Relaxed point defects in CsNbTeO6 (Ima2)

Each is one defect in a periodic cell, named by the atoms that it adds and removes. Nearby atoms may have rearranged, and its site needn't be the most stable one. Unless it was free, the lattice is the bulk crystal's, which may come from another functional.

One O vacancy (Cs8Nb8O47Te8), relaxed in HSE06:
71
Lattice="7.2143 0 -7.4153 14.4287 0 0 -7.2143 -10.2766 0" pbc="T T T"
Cs 1.765 -9 -7.361
O 10.357 -3.849 -6.195
O 14.024 -6.456 -6.061
O 4.017 -6.39 -6.122
O 6.792 -6.376 -6.09
O 11.205 -6.373 -6.124
O 17.466 -3.953 -6.129
O 7.587 -3.841 -6.132
Nb 5.379 -7.626 -5.457
Nb 12.62 -7.588 -5.485
Nb 9.017 -2.609 -5.534
Nb 16.357 -2.473 -5.515
O 10.374 -1.217 -5.168
O 14.84 -1.228 -5.197
O 17.678 -1.231 -5.176
O -0.449 -9.034 -5.129
O 4.011 -8.999 -5.091
O 6.8 -8.994 -5.129
O 11.192 -9.005 -5.091
O 7.596 -1.274 -5.133
O 1.59 -3.291 -3.922
Te -0.019 -10.274 -3.788
O 1.78 -9.56 -3.783
O 9 -9.59 -3.779
O 9.097 -3.226 -3.824
O 12.6 -0.723 -3.811
Te 10.792 -0.01 -3.756
Te 14.395 0.001 -3.8
Te 10.825 -10.221 -3.725
O 12.599 -7.055 -3.74
O 5.405 -7.029 -3.741
Cs 1.813 -6.428 -3.689
Cs 8.967 -6.426 -3.673
Cs 5.383 -3.886 -3.744
Cs 12.523 -3.882 -3.668
O 5.385 -0.708 -3.735
O 3.149 -1.325 -2.523
O 14.79 -1.284 -2.472
O -0.423 -9.031 -2.409
O 4.002 -9.039 -2.397
O 6.78 -9.042 -2.411
O 7.608 -1.262 -2.436
O 10.376 -1.272 -2.413
O -3.233 -9.043 -2.318
Nb 8.924 -2.607 -1.86
Nb -1.778 -7.765 -1.76
O 7.669 -3.992 -1.753
Nb 1.736 -2.545 -1.832
Nb 5.398 -7.785 -1.744
O 11.305 -6.358 -1.473
O 3.07 -3.94 -1.522
O 3.956 -6.456 -1.423
O -0.4 -6.405 -1.391
O 0.326 -3.865 -1.419
O 10.431 -3.824 -1.389
O 6.752 -6.422 -1.327
O 9.079 -5.959 -0.21
O 1.769 -5.836 -0.052
Te 10.794 -5.167 -0.097
Te 3.574 -5.141 -0.11
Te 7.242 -5.093 -0.064
O 5.311 -4.404 -0.145
O 1.775 -1.899 -0.14
Cs 12.704 -1.25 -0.093
Cs 5.344 -1.203 -0.056
Cs 1.801 -8.971 -0.014
O -1.808 -8.36 -0.042
O 5.365 -8.403 -0.035
Te -0.034 -5.127 -0.04
O -1.845 -4.421 -0.005
O 8.695 -2.184 -0.02
